Relaxed structures from a DFT study of the reaction Mo(C6H6)* → Mo(cyclo[CCHCHCHCHCH])* + H* on Si-terminated tetragonal MoSi2(112) precovered with 9.7 Si per nm²

They can include metastable forms and reference structures, such as a clean host or a free molecule. Learned potentials proposed many of the starting structures, and made any amorphous part.

A slab (Mo24Si72), relaxed in rev-vdW-DF2 with the first 48 atoms held:
96
Lattice="12.8556 0 0 -3.222 9.6417 0 0 0 30" pbc="T T F"
Si 3.178 3.18 6
Si 9.606 3.18 6
Si -0.039 6.394 6
Si 6.389 6.394 6
Si 3.172 9.608 6
Si 9.6 9.608 6
Si 5.609 2.397 6.673
Si 12.036 2.397 6.673
Si 2.392 5.611 6.673
Si 8.82 5.611 6.673
Si -0.825 8.825 6.673
Si 5.603 8.825 6.673
Mo 1.581 1.583 7.321
Mo 8.009 1.583 7.321
Mo 4.793 4.797 7.321
Mo 11.22 4.797 7.321
Mo 1.576 8.011 7.321
Mo 8.004 8.011 7.321
Si 3.982 0.769 7.968
Si 10.41 0.769 7.968
Si 0.765 3.983 7.968
Si 7.193 3.983 7.968
Si 3.977 7.197 7.968
Si 10.404 7.197 7.968
Si 3.196 3.199 8.641
Si 9.624 3.199 8.641
Si -0.02 6.413 8.641
Si 6.407 6.413 8.641
Si 3.191 9.627 8.641
Si 9.619 9.627 8.641
Mo 5.597 2.385 9.289
Mo 12.024 2.385 9.289
Mo 2.38 5.599 9.289
Mo 8.808 5.599 9.289
Mo -0.836 8.813 9.289
Mo 5.591 8.813 9.289
Si 1.57 1.571 9.937
Si 7.997 1.571 9.937
Si 4.781 4.785 9.937
Si 11.209 4.785 9.937
Si 1.564 7.999 9.937
Si 7.992 7.999 9.937
Si 4 0.787 10.609
Si 10.428 0.787 10.609
Si 0.784 4.001 10.609
Si 7.212 4.001 10.609
Si 3.995 7.215 10.609
Si 10.423 7.215 10.609
Mo 3.184 3.182 11.296
Mo 9.625 3.188 11.285
Mo -0.02 6.418 11.31
Mo 6.387 6.391 11.286
Mo 3.181 9.621 11.28
Mo 9.61 9.623 11.284
Si 2.387 5.58 11.931
Si 8.81 5.596 11.932
Si -0.839 8.825 11.917
Si 5.577 8.811 11.907
Si 5.592 2.391 11.967
Si 12.035 2.368 11.976
Si 8.037 1.569 12.514
Si 4.773 4.808 12.545
Si 11.224 4.827 12.546
Si 1.607 8.019 12.531
Si 8.016 7.995 12.54
Si 1.541 1.614 12.595
Mo 10.411 0.747 13.154
Mo 4.032 7.231 13.22
Mo 10.396 7.251 13.15
Mo 4.032 0.748 13.268
Mo 7.316 4.019 13.268
Mo 0.77 4.071 13.251
Si 6.438 0.047 13.802
Si 9.707 3.097 13.813
Si 6.459 6.32 13.842
Si 3.094 3.171 13.917
Si -0.12 6.455 13.896
Si 9.43 9.5 13.991
Si 2.171 5.837 14.485
Si 6.065 8.525 14.494
Si -1.152 9.306 14.512
Si 9.082 5.507 14.577
Si 5.185 4.261 14.883
Si 7.632 1.888 14.969
Si 11.579 1.903 15.107
Si -1.418 4.398 15.146
Si 1.367 8.39 15.141
Si 5.269 1.994 15.439
Si 9.12 7.581 15.635
Si 2.996 1.578 15.85
Si 0.671 3.092 15.754
Si 3.963 6.061 15.848
Si 3.831 8.42 15.837
Si 9.579 0.776 15.912
Si -1.449 7.029 15.853
Si -0.313 8.903 16.847
